Relaxed point defects in Ba4HfTiS4Se4 (Cmmm)

Each is one defect in a periodic cell, named by the atoms that it adds and removes. Nearby atoms may have rearranged, and its site needn't be the most stable one. Unless it was free, the lattice is the bulk crystal's, which may come from another functional.

S in place of one Ba atom (Ba15Hf4S17Se16Ti4, charge -1, atomic moments summing to 0.6 μB), loosely relaxed in r2SCAN:
56
Lattice="0 -6.9 6.899 0 6.9 6.899 -16.4084 0 0" pbc="T T T"
S -16.394 -1.746 1.75
S -11.596 0.707 1.657
S -8.165 1.677 1.742
Ti -7.915 -0.099 3.334
Se -13.75 -3.434 3.432
Ba -14.138 0.014 3.449
Se -5.467 -0.047 3.4
Ba -2.226 0.011 3.421
Ti -0.001 -3.453 3.454
Se -10.745 -0.107 3.507
S -8.215 -1.664 5.096
S -8.163 1.661 5.066
S -16.393 1.75 5.121
S -0.045 5.139 5.137
S -16.406 -1.785 5.154
Se -5.519 -3.454 6.818
Se -10.854 -3.303 6.829
Hf -8.248 3.379 6.837
Se -5.509 3.432 6.826
Se -2.691 -6.883 6.894
Hf -0.002 -6.894 6.901
Ba -14.066 -3.492 6.882
Hf -8.24 -3.545 6.854
Ba -2.289 -3.454 6.886
Hf -16.381 0.015 6.882
Se -13.711 -0.021 6.863
Ba -10.409 -0.005 6.929
Ba -5.93 -0.032 6.898
Se -2.659 -0.002 6.864
Se -10.862 3.327 6.873
Ba -14.079 3.463 6.892
Ba -2.286 3.453 6.866
S -16.357 -5.129 8.624
S -16.395 -1.748 8.642
S -8.138 -1.724 8.607
S -8.129 1.665 8.613
S -16.385 1.766 8.627
S -8.131 5.161 8.622
Se -10.822 -0.032 10.227
Ba -10.469 -3.458 10.297
Se -2.611 -3.474 10.306
Ti -16.368 -3.401 10.348
Ba -5.919 -3.427 10.301
Ti -8.328 -0.093 10.349
Ba -14.09 0.02 10.308
Se -5.524 -0.039 10.32
Ba -2.299 -0.01 10.325
Ba -5.913 3.344 10.301
Ba -10.431 3.351 10.295
Se -2.604 3.451 10.312
Se -13.792 -3.378 10.383
S -8.223 -1.72 11.995
S -16.403 1.745 12.007
S -8.201 1.696 11.954
Se -13.748 -0.076 13.622
Ba -6.002 -0.023 13.68

S in place of one Hf atom (Ba16Hf3S17Se16Ti4, charge -2), loosely relaxed in r2SCAN:
56
Lattice="0 -6.9 6.899 0 6.9 6.899 -16.4084 0 0" pbc="T T T"
S -8.21 -1.719 1.766
S -8.206 1.7 1.767
S -16.351 -1.646 2.009
Ba -14.133 0.081 3.342
Se -13.696 -3.415 3.434
Se -5.572 0.001 3.431
Ba -2.223 -0.014 3.448
Ti -0.077 3.302 3.359
Ba -5.894 3.438 3.447
Ba -5.895 -3.453 3.462
Ba -10.491 -3.444 3.461
Se -2.702 -3.433 3.456
Se -10.796 -0.008 3.478
Ti -8.211 0.02 3.463
Se -2.668 3.483 3.494
S -8.168 -1.706 5.142
S -16.402 -5.038 5.163
S -16.356 -1.697 5.154
S -8.196 1.676 5.152
S -0.017 1.867 5.229
S -0.797 5.881 6.706
Se -13.499 -6.854 6.907
Ba -10.445 -6.891 6.897
Ba -14.189 -3.585 6.927
Se -5.506 -3.489 6.916
Ba -2.172 -3.473 6.862
Se -10.864 -3.422 6.903
Hf -8.191 -3.445 6.897
Hf -16.301 -0.033 6.909
Ba -10.489 -0.015 6.898
Ba -5.904 -0.034 6.89
Se -2.681 -0.047 6.896
Se -13.686 0.056 6.896
Se -10.897 3.413 6.898
Se -5.56 3.414 6.903
Hf -8.249 3.456 6.894
Ba -14.211 3.695 6.899
Ba -6.034 6.854 6.892
Ba -2.358 3.297 7.005
S -16.371 -1.745 8.646
S -8.197 1.68 8.647
S -16.387 1.789 8.639
S -0.064 -5.137 8.656
S -8.177 -1.702 8.652
Ba -10.536 -3.443 10.344
Se -10.783 -0.007 10.327
Ti -8.185 0.013 10.317
Se -5.579 -0.007 10.343
Ba -2.23 0.085 10.319
Se -13.772 -3.404 10.386
Ba -14.078 0.135 10.443
Ti -16.32 3.383 10.401
S -16.345 -1.509 11.739
S -8.207 -1.73 12.022
S -8.194 1.693 12.039
Se -2.914 0.064 13.683

Se in place of one Ba atom (Ba15Hf4S16Se17Ti4, charge +2), relaxed in r2SCAN:
56
Lattice="0 -6.9 6.899 0 6.9 6.899 -16.4084 0 0" pbc="T T T"
Hf -0.149 0.001 0.005
Se -13.724 -0.164 0.521
S -0.166 -1.764 1.763
S -8.213 -1.684 1.765
S -8.267 1.634 1.793
Se -13.642 -0.584 2.933
Se -13.731 -2.943 3.309
Se -11.393 -0.103 3.358
Ti -7.755 -0.054 3.424
Se -5.413 -0.038 3.442
Ti -16.338 3.367 3.441
Ti -0.263 -3.415 3.458
Ba -2.128 0.083 3.502
Se -2.656 3.462 3.498
S -8.27 -1.668 5.098
S -8.312 1.617 5.071
S -0.077 -1.81 5.187
S -0.016 1.773 5.161
Se -2.719 -6.794 6.832
Ba -14.177 3.33 6.798
Ba -2.274 3.429 6.843
Se -10.909 -3.5 6.862
Hf -8.232 -3.488 6.892
Se -5.585 -3.451 6.901
Se -13.765 -0.015 6.919
Ba -10.552 -0.022 6.898
Hf -0.004 -0.015 6.888
Se -2.707 0.058 6.915
Se -10.9 3.45 6.896
Hf -8.232 3.391 6.866
Se -5.58 3.427 6.883
Ba -10.417 6.868 6.881
Ba -2.297 -3.376 7.001
Ba -14.176 -3.34 7.008
Ba -5.949 -0.019 6.969
S -0.04 -5.094 8.618
S -8.286 -1.712 8.643
S -8.247 1.664 8.635
S -0.066 -1.731 8.681
S -16.358 1.786 8.706
Ba -14.18 -0.157 10.209
Se -13.811 -3.432 10.341
Ba -10.565 -3.45 10.335
Ba -5.912 -3.391 10.341
Ti -8.256 -0.055 10.332
Ba -2.267 -0.07 10.325
Se -5.602 -0.026 10.331
Ba -5.964 3.325 10.339
Ba -10.417 3.419 10.325
Se -10.901 0.018 10.384
Se -2.681 3.343 10.452
S -8.241 -1.725 12.019
S -15.994 1.741 12.038
S -8.221 1.675 12.029
S -16.338 -1.712 12.077
Ba -5.961 -0.016 13.698

Se in place of one Ba atom (Ba15Hf4S16Se17Ti4, charge -2), relaxed in r2SCAN:
56
Lattice="0 -6.9 6.899 0 6.9 6.899 -16.4084 0 0" pbc="T T T"
S -8.135 1.657 1.678
S -8.111 -1.737 1.819
Se -10.665 0.211 2.923
Ba -2.176 -0.024 3.417
Se -2.717 3.383 3.418
Ba -10.659 -3.167 3.487
Se -5.55 0.023 3.49
Ti -8.065 0.092 3.503
Ba -10.557 3.47 3.469
Se -12.342 -0.29 4.514
S -0.004 -1.809 5.126
S -0.004 1.737 5.125
S -8.297 1.758 5.125
S -8.368 -1.583 5.179
Se -5.578 -3.391 6.83
Se -2.758 -0.048 6.83
Se -5.542 3.41 6.834
Ba -14.213 -3.468 6.861
Se -10.924 -3.482 6.948
Ba -2.273 -3.482 6.864
Hf -8.262 -3.399 6.923
Ba -5.961 0.014 6.908
Hf -0.018 -0.017 6.852
Ba -14.224 3.397 6.858
Ba -2.269 3.416 6.855
Se -10.912 3.498 6.946
Hf -8.218 3.564 6.918
Hf -16.367 6.879 6.889
Se -2.735 6.87 6.915
Ba -10.555 0.041 7.05
Se -13.813 -0.067 7.165
S -0.013 -5.158 8.611
S -0.13 -1.803 8.624
S -8.207 1.688 8.606
S -0.147 1.704 8.63
S -0.025 5.076 8.592
S -8.234 -1.721 8.71
Ti -16.308 -3.494 10.298
Ba -5.916 -3.414 10.342
Se -13.813 -3.339 10.311
Se -5.612 0.019 10.349
Ba -2.312 -0.031 10.323
Se -10.87 0.056 10.316
Ti -8.263 0.125 10.329
Se -13.857 3.227 10.283
Ti -16.324 3.463 10.311
Ba -5.903 3.452 10.329
Se -2.712 3.461 10.314
Ba -14.285 -0.04 10.372
S -0.107 -1.786 12.011
S -0.117 1.716 12.014
S -8.252 1.798 11.977
S -8.229 -1.629 12.055
Ba -10.542 0.037 13.565
Se -13.752 -0.035 13.657
Ba -5.938 0.006 13.764

Ba in place of one S atom (Ba17Hf4S15Se16Ti4, charge +2), relaxed in r2SCAN:
56
Lattice="0 -6.9 6.899 0 6.9 6.899 -16.4084 0 0" pbc="T T T"
Se -13.845 0.212 0.219
Se -2.565 0.209 0.214
S -8.205 -1.693 1.743
S -0.002 -1.63 1.808
S -8.205 1.695 1.754
Ba -0.003 1.523 2.065
Ti 0 -3.389 3.427
Se -10.784 -0.012 3.455
Ti -8.204 -0.016 3.459
Se -5.626 -0.012 3.454
Ba -13.837 -0.297 3.681
Ba -2.575 -0.299 3.681
S -16.405 1.684 4.995
S -8.205 -1.698 5.141
S -8.204 1.705 5.135
S -0.001 -5.103 5.191
S -0.001 -1.761 5.173
S -16.4 5.051 5.217
Ba -13.985 -3.287 6.721
Ba -2.425 -3.284 6.721
Hf 0 0.077 6.839
Ba -10.467 -6.885 6.904
Ba -5.941 -6.885 6.903
Hf -8.205 -3.454 6.898
Se -10.869 -3.433 6.882
Se -5.54 -3.433 6.882
Se -13.695 0.042 6.936
Ba -10.425 0.02 6.926
Ba -5.985 0.016 6.926
Se -2.714 0.045 6.934
Ba -14.113 3.395 6.928
Ba -2.294 3.398 6.924
Se -10.905 3.481 6.866
Hf -8.204 3.456 6.889
Se -5.504 3.481 6.866
S -0.001 -1.732 8.555
S 0 1.799 8.616
S -8.206 -1.702 8.666
S -8.205 1.693 8.655
Se -13.903 -3.606 10.139
Se -2.499 -3.605 10.145
Ba -10.484 -3.459 10.33
Ba -5.924 -3.458 10.33
Ba -14.082 0.07 10.273
Ba -2.327 0.07 10.271
Se -13.749 3.382 10.308
Ba -10.44 3.414 10.326
Ba -5.969 3.41 10.327
Se -2.661 3.381 10.307
Ti -16.4 -3.105 10.365
Se -10.854 -0.025 10.37
Ti -8.207 -0.024 10.366
Se -5.556 -0.026 10.37
S -8.205 -1.695 12.037
S -8.205 1.682 12.043
Hf 0 -0.142 13.549

Ba in place of one S atom (Ba17Hf4S15Se16Ti4, charge +4), relaxed in r2SCAN:
56
Lattice="0 -6.9 6.899 0 6.9 6.899 -16.4084 0 0" pbc="T T T"
Ba -5.982 0.006 0.014
S -8.238 -1.697 1.751
S -8.204 1.689 1.758
Ba -0.892 1.796 1.846
S -0.064 -1.504 1.857
Ba -5.973 3.424 3.449
Se -10.836 0.006 3.452
Ti -8.281 -0.038 3.471
Se -5.667 -0.039 3.457
Se -2.648 3.436 3.477
Ba -10.356 3.454 3.453
Ti -0.018 -3.465 3.566
Ba -13.929 -0.176 3.562
Ba -2.704 -0.398 3.711
S -16.376 1.679 4.898
S -8.247 -1.697 5.144
S -0.042 -1.728 5.119
S -8.21 1.694 5.146
S -0.035 -5.005 5.402
Ba -2.627 -3.148 6.552
Ba -13.956 -3.299 6.733
Hf -16.218 6.723 6.745
Ba -10.413 -6.895 6.898
Se -2.586 -6.798 6.915
Hf -8.247 -3.469 6.903
Se -10.888 -3.441 6.907
Se -5.591 -3.425 6.874
Hf -16.386 0.043 6.878
Se -13.756 0.022 6.915
Ba -10.422 0.014 6.926
Ba -6.025 0.028 6.92
Se -2.654 0.075 6.928
Hf -8.201 3.441 6.904
Ba -2.356 3.44 6.882
Se -10.914 3.469 6.872
Se -5.516 3.471 6.903
Ba -14.011 3.389 7.02
Se -13.762 -6.67 7.08
S -0.009 -2.089 8.499
S -8.202 -1.689 8.657
S -16.397 1.732 8.669
S -8.226 1.694 8.661
Se -13.67 -3.569 10.226
Ba -2.4 -0.043 10.291
Ba -13.944 0.127 10.278
Se -2.62 3.319 10.255
Se -13.838 3.429 10.317
Ba -10.441 3.42 10.335
Ba -6.029 3.406 10.32
Se -10.845 -0.026 10.367
Ti -8.164 -0.032 10.364
Se -5.571 -0.008 10.36
Ti -15.957 -3.264 10.496
S -16.274 -1.704 11.961
S -8.193 -1.69 12.049
S -8.221 1.688 12.037

Ba in place of one S atom (Ba17Hf4S15Se16Ti4, charge +3, atomic moments summing to 0.8 μB), loosely relaxed in r2SCAN:
56
Lattice="0 -6.9 6.899 0 6.9 6.899 -16.4084 0 0" pbc="T T T"
Se -13.917 0.248 0.4
Se -2.491 0.247 0.392
S -8.203 -1.699 1.717
S -8.205 1.702 1.759
Ba -0.001 0.931 2.732
Se -13.987 3.121 3.226
Se -2.417 3.123 3.231
Se -10.706 0.04 3.423
Se -5.705 0.041 3.428
Ti -8.204 -0.146 3.454
Ba -13.556 -0.425 3.718
Ba -2.853 -0.43 3.712
S -0.001 -1.418 4.821
S -8.205 1.706 5.112
S -8.204 -1.704 5.153
S 0 -4.832 5.349
S 0 2.142 5.382
Ba -14.014 -3.32 6.79
Ba -2.395 -3.317 6.793
Hf 0 0.147 6.777
Ba -10.446 -6.863 6.885
Ba -5.962 -6.864 6.883
Hf -8.204 -3.526 6.913
Se -10.871 -3.386 6.854
Se -5.537 -3.39 6.853
Ba -10.398 0.036 6.937
Ba -6.01 0.034 6.941
Se -13.705 0.066 6.915
Se -2.703 0.068 6.912
Hf -8.205 3.382 6.865
Ba -14.044 3.453 6.942
Se -10.881 3.52 6.871
Se -5.528 3.518 6.869
Ba -2.366 3.451 6.943
S 0.001 -1.867 8.324
S -0.002 5.031 8.415
S -8.206 -1.693 8.646
S -8.205 1.695 8.659
S -0.001 1.629 8.786
Ba -14.001 0.07 10.194
Ba -2.407 0.069 10.195
Ti 0 3.5 10.21
Ba -10.465 -3.451 10.32
Ba -5.945 -3.447 10.32
Ti -16.404 -3.062 10.272
Se -13.753 3.322 10.323
Se -2.656 3.321 10.327
Ba -10.403 3.367 10.318
Ba -6.004 3.361 10.318
Ti -8.209 -0.098 10.367
Se -10.846 -0.031 10.363
Se -5.565 -0.032 10.365
S -16.401 -1.425 11.758
S -8.205 -1.687 12.048
S -8.205 1.685 12.022
Hf 0.001 0.027 13.501

Ba in place of one Se atom (Ba17Hf4S16Se15Ti4, charge +2), relaxed in r2SCAN:
56
Lattice="0 -6.9 6.899 0 6.9 6.899 -16.4084 0 0" pbc="T T T"
Hf -0.34 0.011 0.021
Ba -6.006 0.062 0.082
S -16.175 1.699 1.71
S -8.175 -1.667 1.827
S -8.11 1.8 1.837
Se -10.893 0.047 3.383
Ba -10.521 -3.413 3.51
Ba -5.928 -3.357 3.501
Ba -2.294 -0.01 3.481
Ti -8.177 0.053 3.519
Se -5.577 0.058 3.518
Ti -16.398 3.45 3.459
Se -13.725 3.503 3.527
Ba -5.911 3.479 3.501
Se -2.56 3.473 3.472
Ba -14.168 -0.017 3.603
S -0.076 -1.781 5.123
S -0.081 1.715 5.127
S -8.146 -5.12 5.163
S -8.264 -1.632 5.198
S -8.293 1.759 5.209
S -16.112 5.207 5.22
Ba -12.975 5.72 5.738
Se -13.758 -0.089 6.811
Hf -0.229 -0.068 6.839
Se -10.916 -3.49 6.942
Hf -8.166 -3.356 6.946
Se -5.51 -3.369 6.945
Ba -2.273 -3.424 6.895
Ba -14.199 -3.298 6.882
Se -2.816 -0.039 6.876
Ba -6.035 0.054 6.912
Ba -2.299 3.4 6.888
Se -5.541 3.48 6.946
Se -11.021 3.642 6.936
Se -2.811 6.891 6.89
Ba -10.022 -6.717 7.047
Ba -10.494 0.034 6.95
Ba -14.38 2.976 7.039
Hf -8.172 3.503 6.957
S -0.067 -1.779 8.62
S -0.203 1.715 8.614
S -16.24 5.179 8.58
S -8.269 -1.612 8.714
S -8.322 1.746 8.712
Ba -14.356 0.142 9.89
Ba -10.423 -3.453 10.322
Ba -2.252 -0.019 10.319
Se -13.821 3.445 10.318
Ti -0.033 3.451 10.343
Ti -7.968 0.06 10.408
Se -5.526 0.062 10.36
Se -2.606 3.445 10.351
Se -11.108 0.05 10.58
S -8.19 -1.638 12.08
S -16.218 1.669 12.079

Ba in place of one Se atom (Ba17Hf4S16Se15Ti4, charge +4), relaxed in r2SCAN:
56
Lattice="0 -6.9 6.899 0 6.9 6.899 -16.4084 0 0" pbc="T T T"
S -8.434 1.63 1.821
S -8.409 -1.695 1.874
Ba -14.589 0.119 3.249
Ti -0.292 -3.35 3.36
Se -13.445 -3.123 3.387
Ti -7.813 0.021 3.44
Ba -2.22 0.13 3.36
Ba -5.942 -3.478 3.486
Se -5.474 0.008 3.45
Ba -5.849 3.468 3.474
Ba -11.501 -1.013 4.495
S -8.403 -1.654 5.119
S -0.045 -1.72 5.056
S -0.032 1.834 5.078
S -8.407 1.566 5.153
S -8.121 5.163 5.184
Se -13.597 0.04 6.636
Ba -14.177 -3.446 6.814
Se -10.884 -3.331 6.823
Se -2.654 0.056 6.848
Hf -0.024 0.089 6.821
Ba -2.267 3.51 6.758
Se -13.725 -6.843 6.91
Se -5.586 -3.451 6.897
Hf -8.205 -3.436 6.911
Ba -2.282 -3.386 6.865
Ba -5.886 -0.023 6.933
Se -10.827 3.394 6.93
Hf -8.184 3.421 6.93
Se -5.561 3.43 6.924
Ba -14.1 3.523 6.872
Ba -5.89 6.877 6.91
Ba -10.35 0.076 7.49
S -0.093 -5.047 8.527
S -0.08 5.161 8.537
S -16.304 -1.687 8.559
S -16.284 1.828 8.587
S -8.114 -1.746 8.741
S -8.016 1.631 8.71
Se -13.752 -3.513 10.269
Se -2.614 -3.363 10.265
Ti -16.354 -3.349 10.271
Ba -2.171 0.002 10.26
Ba -14.126 0.067 10.295
Ba -10.33 2.885 10.284
Se -2.697 3.469 10.256
Ba -10.481 -3.299 10.397
Ti -7.858 -0.068 10.446
Se -5.446 -0.026 10.407
Se -10.899 -0.143 10.502
S -16.351 1.834 11.913
S -16.343 -1.697 11.954
S -8.13 1.617 12.112
Ba -10.489 -0.052 13.66
Se -2.686 0.051 13.678
Hf -0.039 0.09 13.676

Ba in place of one Se atom (Ba17Hf4S16Se15Ti4, charge +3, atomic moments summing to 0.8 μB), relaxed in r2SCAN:
56
Lattice="0 -6.9 6.899 0 6.9 6.899 -16.4084 0 0" pbc="T T T"
Hf -0.343 0.014 0.02
Ba -5.989 0.062 0.089
S -16.182 1.7 1.705
S -8.174 -1.662 1.835
S -8.11 1.796 1.843
Se -10.87 0.045 3.392
Ba -10.549 -3.422 3.509
Ba -5.903 -3.354 3.501
Ba -2.301 -0.006 3.477
Ti -8.189 0.052 3.53
Se -5.592 0.058 3.521
Ti -16.401 3.453 3.461
Se -13.73 3.501 3.525
Ba -5.884 3.473 3.501
Ba -14.163 -0.015 3.595
S -0.076 -1.779 5.125
S -0.078 1.713 5.13
S -8.147 -5.123 5.159
S -8.264 -1.628 5.195
S -8.292 1.756 5.206
S -16.11 5.211 5.221
Ba -12.981 5.716 5.727
Se -13.767 -0.091 6.806
Hf -0.229 -0.066 6.839
Se -10.903 -3.489 6.939
Se -5.518 -3.372 6.945
Ba -2.279 -3.426 6.897
Ba -14.189 -3.302 6.881
Se -2.81 -0.04 6.875
Ba -6.014 0.052 6.911
Ba -2.304 3.402 6.886
Se -5.551 3.48 6.947
Se -11.007 3.641 6.935
Ba -10.042 -6.718 7.044
Hf -8.166 -3.358 6.951
Ba -10.517 0.034 6.96
Ba -14.366 2.975 7.04
Hf -8.177 3.5 6.964
S -0.063 -1.774 8.616
S -0.202 1.716 8.611
S -16.242 5.178 8.576
S -8.268 -1.607 8.718
S -8.324 1.741 8.719
Ba -14.343 0.148 9.886
Ba -10.443 -3.454 10.319
Ba -2.259 -0.018 10.32
Se -13.831 3.448 10.316
Se -2.6 3.445 10.35
Ti -0.04 3.455 10.342
Se -2.554 -3.424 10.371
Ti -7.97 0.057 10.414
Se -5.542 0.062 10.36
Se -11.091 0.05 10.572
S -8.186 -1.634 12.077
S -16.221 1.669 12.076
Se -2.807 -0.011 13.785

Ba in place of one Hf atom (Ba17Hf3S16Se16Ti4, charge -2), loosely relaxed in r2SCAN:
56
Lattice="0 -6.9 6.899 0 6.9 6.899 -16.4084 0 0" pbc="T T T"
Ba -10.336 0.002 0.008
S -8.212 -1.714 1.769
S -8.181 1.711 1.77
S -0.051 1.743 2.104
Ba -14.097 -0.134 3.392
Ba -2.37 0.096 3.406
Se -13.534 -3.479 3.484
Ba -10.433 -3.441 3.456
Se -10.795 0.024 3.467
Ti -8.207 -0.003 3.483
Se -5.633 -0.039 3.47
Ti -15.998 3.382 3.548
Ba -10.401 3.441 3.459
Ba -5.98 3.445 3.458
Se -2.885 3.414 3.451
Se -13.582 3.461 3.516
S -0.101 -1.454 4.884
S -8.219 -1.682 5.159
S -8.188 1.68 5.157
S -16.319 -4.602 5.288
S -16.284 2.006 5.422
Ba -2.297 3.527 6.764
Ba -14.011 -3.441 6.863
Se -10.823 -3.421 6.942
Hf -8.178 -3.448 6.902
Se -5.543 -3.414 6.864
Hf -0.002 -0.104 6.874
Se -13.684 0.004 6.908
Ba -10.478 0.003 6.89
Ba -5.928 0.005 6.896
Se -2.717 0.028 6.875
Se -10.828 3.417 6.874
Hf -8.185 3.448 6.901
Se -5.547 3.417 6.931
Se -13.364 6.874 6.898
Ba -2.297 -3.501 7.031
Ba -14.027 3.415 7.095
S -16.312 -1.966 8.403
S -8.192 -1.682 8.642
S -8.227 1.681 8.642
S -16.333 4.808 8.668
S -0.099 1.517 8.86
Ba -2.462 -0.11 10.278
Se -10.808 -0.032 10.323
Ti -8.26 -0.001 10.314
Se -5.666 0.021 10.327
Ti -0.417 3.335 10.29
Ba -6.011 3.44 10.345
Se -2.834 3.401 10.331
Ba -14.102 0.103 10.396
S -0.162 -1.639 11.511
S -8.202 -1.713 12.033
S -8.221 1.711 12.029
Ba -16.393 -0.018 13.733
Ba -6.055 -0.006 13.791
Se -3.037 0.003 13.786

Ba in place of one Hf atom (Ba17Hf3S16Se16Ti4, charge -1, atomic moments summing to 0.6 μB), relaxed in r2SCAN:
56
Lattice="0 -6.9 6.899 0 6.9 6.899 -16.4084 0 0" pbc="T T T"
Ba -10.34 0 0.007
S -8.208 -1.714 1.772
S -8.186 1.708 1.772
S -0.09 1.753 2.109
Ba -14.094 -0.125 3.415
Ba -2.393 0.084 3.424
Se -2.868 3.425 3.438
Se -13.543 -3.466 3.493
Ba -10.441 -3.444 3.458
Se -10.798 0.014 3.466
Ti -8.212 -0.005 3.48
Se -5.628 -0.025 3.467
Ti -15.973 3.379 3.543
Ba -10.394 3.44 3.457
Ba -5.974 3.446 3.454
Se -13.57 3.488 3.516
S -0.11 -1.487 4.9
S -16.245 -4.634 5.234
S -8.212 -1.69 5.155
S -8.191 1.683 5.154
S -16.285 1.977 5.399
Ba -2.287 3.5 6.778
Se -3.027 -6.878 6.878
Hf -8.174 -3.453 6.901
Ba -13.986 -3.413 6.88
Se -10.825 -3.423 6.93
Se -5.532 -3.414 6.883
Hf -0.002 -0.103 6.875
Se -13.7 0.006 6.915
Ba -10.477 0.001 6.892
Ba -5.929 0.001 6.897
Se -2.705 0.039 6.873
Se -10.84 3.416 6.89
Hf -8.19 3.448 6.9
Se -5.537 3.423 6.915
Se -13.368 6.879 6.904
Ba -2.281 -3.465 6.99
Ba -14.018 3.399 7.083
S -16.317 -1.956 8.437
S -8.199 -1.688 8.644
S -8.217 1.683 8.642
S -16.302 4.814 8.673
S -0.097 1.534 8.843
Ba -2.488 -0.08 10.253
Se -10.813 -0.018 10.329
Ti -8.26 -0.004 10.312
Se -5.659 0.005 10.333
Ti -0.431 3.349 10.279
Ba -6.015 3.437 10.347
Se -2.838 3.408 10.343
Ba -14.115 0.091 10.384
S -0.251 -1.703 11.559
S -8.207 -1.715 12.029
S -8.214 1.708 12.029
Ba -16.396 -0.011 13.74
Ba -6.057 -0.007 13.789

Hf in place of one S atom (Ba16Hf5S15Se16Ti4, charge +2, atomic moments summing to 1.6 μB), loosely relaxed in r2SCAN:
56
Lattice="0 -6.9 6.899 0 6.9 6.899 -16.4084 0 0" pbc="T T T"
Se -13.687 0.012 0.03
S -8.195 -1.692 1.738
S -8.174 1.71 1.743
S -0.141 -1.144 2.076
Hf -1.082 1.229 2.404
Ti -16.31 -3.384 3.411
Se -10.792 0.025 3.422
Se -5.676 -0.006 3.443
Ba -13.922 -0.079 3.499
Ti -8.254 -0.048 3.451
Ba -2.817 -0.696 4.073
S -0.079 1.443 4.669
S -8.226 -1.69 5.138
S -8.186 1.704 5.133
S 0.001 -1.855 5.289
S -0.113 4.95 5.323
Ba -14.103 -3.44 6.85
Se -5.497 -3.369 6.828
Ba -2.304 -3.314 6.78
Se -13.703 0.046 6.826
Ba -5.938 -6.854 6.91
Hf -8.2 -3.466 6.891
Se -10.888 -3.444 6.883
Hf -16.344 0.046 6.866
Ba -10.424 0.008 6.9
Hf -8.181 3.431 6.886
Ba -13.989 3.45 6.854
Se -10.854 3.464 6.88
Se -5.488 3.51 6.859
Ba -5.986 0.028 6.955
Ba -2.333 3.43 7.002
Se -2.666 0.095 7.083
Se -2.559 -6.541 7.247
S -16.31 1.966 8.389
S -8.184 -1.689 8.649
S -16.35 -1.643 8.694
S -8.173 1.695 8.657
Se -2.556 -3.698 10.059
Ba -14.027 0.091 10.238
Se -13.714 -3.507 10.287
Ba -5.935 -3.475 10.311
Ba -10.406 -3.441 10.325
Ti -16.141 -3.309 10.288
Se -10.81 0.003 10.34
Ba -2.283 -0.038 10.345
Se -2.639 3.208 10.289
Ba -10.438 3.44 10.332
Ba -5.978 3.367 10.32
Se -13.757 3.509 10.269
Ti -8.185 -0.042 10.363
Se -5.525 -0.048 10.384
S -16.365 1.674 11.92
S -8.182 -1.687 12.038
S -8.182 1.694 12.03
Hf -16.224 -0.006 13.607
Ba -10.401 0.014 13.777

Hf in place of one S atom (Ba16Hf5S15Se16Ti4, charge +4), loosely relaxed in r2SCAN:
56
Lattice="0 -6.9 6.899 0 6.9 6.899 -16.4084 0 0" pbc="T T T"
Se -14.095 0.463 0.545
Se -2.312 0.461 0.544
S -8.205 -1.674 1.732
S -8.205 1.723 1.753
S -0.001 -1.348 2.042
Hf -0.002 1.3 2.24
Se -14.161 2.881 2.985
Se -2.245 2.881 2.984
Se -10.756 0.03 3.431
Se -5.651 0.03 3.427
Ti 0.001 -3.292 3.459
Ti -8.201 -0.049 3.465
Ba -13.728 -0.422 3.767
Ba -2.68 -0.424 3.765
S -16.406 1.203 4.634
S -8.202 -1.677 5.149
S -8.205 1.729 5.128
S 0 -1.9 5.295
S -0.004 4.695 5.474
Ba -13.979 -3.263 6.744
Ba -2.426 -3.266 6.74
Ba -10.425 -6.837 6.91
Ba -5.983 -6.841 6.907
Hf -8.208 -3.46 6.904
Se -10.876 -3.379 6.865
Se -5.537 -3.383 6.867
Ba -10.391 0.045 6.923
Ba -6.02 0.047 6.926
Se -13.719 0.113 6.935
Se -2.688 0.116 6.935
Hf 0.001 0.132 6.875
Hf -8.202 3.447 6.891
Se -10.881 3.532 6.853
Se -5.525 3.53 6.857
Ba -13.987 3.44 7.072
Ba -2.427 3.443 7.075
S -0.002 2.022 8.41
S -8.205 -1.678 8.658
S -0.001 -1.563 8.709
S -8.208 1.71 8.664
Ba -14.019 0.099 10.19
Ba -2.392 0.097 10.194
Ba -10.43 -3.46 10.314
Ba -5.982 -3.456 10.318
Ti 0.001 -3.16 10.329
Se -13.778 3.3 10.335
Se -2.632 3.307 10.334
Ba -10.402 3.423 10.332
Ba -6.009 3.416 10.329
Se -10.86 -0.026 10.376
Ti -8.211 -0.048 10.379
Se -5.551 -0.025 10.374
S -0.003 1.55 11.778
S -8.206 -1.672 12.047
S -8.205 1.704 12.037
Hf -0.002 -0.132 13.455

Hf in place of one S atom (Ba16Hf5S15Se16Ti4, charge +6), loosely relaxed in r2SCAN:
56
Lattice="0 -6.9 6.899 0 6.9 6.899 -16.4084 0 0" pbc="T T T"
Se -14.202 0.465 0.564
Se -2.194 0.473 0.57
S -8.206 -1.67 1.732
S -8.207 1.729 1.739
S -16.405 -1.31 2.168
Hf -0.002 1.115 2.301
Se -14.32 2.864 2.909
Se -2.087 2.873 2.906
Ti -16.406 -3.362 3.4
Se -10.755 0.053 3.404
Se -5.656 0.051 3.402
Ti -8.203 -0.025 3.453
Ba -13.657 -0.443 3.843
Ba -2.752 -0.434 3.842
S -0.002 1.176 4.662
S -8.204 -1.665 5.132
S -8.206 1.727 5.125
S -0.002 -1.959 5.337
S -0.004 4.52 5.639
Ba -13.922 -3.262 6.688
Ba -2.489 -3.263 6.691
Se -10.87 3.533 6.837
Se -5.539 3.529 6.841
Ba -10.386 -6.841 6.898
Ba -6.026 -6.842 6.898
Se -10.881 -3.386 6.856
Hf -8.209 -3.448 6.896
Se -5.531 -3.39 6.86
Ba -10.368 0.04 6.917
Ba -6.044 0.04 6.919
Hf 0.001 0.093 6.884
Hf -8.204 3.453 6.886
Se -13.736 0.083 6.977
Se -2.671 0.082 6.981
Ba -13.871 3.374 7.09
Ba -2.542 3.378 7.085
S -0.002 2.074 8.347
S -8.206 -1.673 8.648
S -8.208 1.715 8.655
S -16.406 -1.34 8.926
Ba -13.857 0.159 10.173
Ba -2.551 0.157 10.178
Ba -10.378 -3.443 10.309
Ba -6.033 -3.443 10.311
Se -13.797 3.327 10.317
Se -2.61 3.331 10.314
Ba -10.374 3.434 10.327
Ba -6.038 3.43 10.326
Ti 0.001 -2.998 10.372
Se -10.824 -0.017 10.374
Ti -8.207 -0.027 10.372
Se -5.587 -0.016 10.372
S -0.002 1.502 11.655
S -8.205 -1.666 12.038
S -8.206 1.712 12.031
Hf -16.404 -0.134 13.282
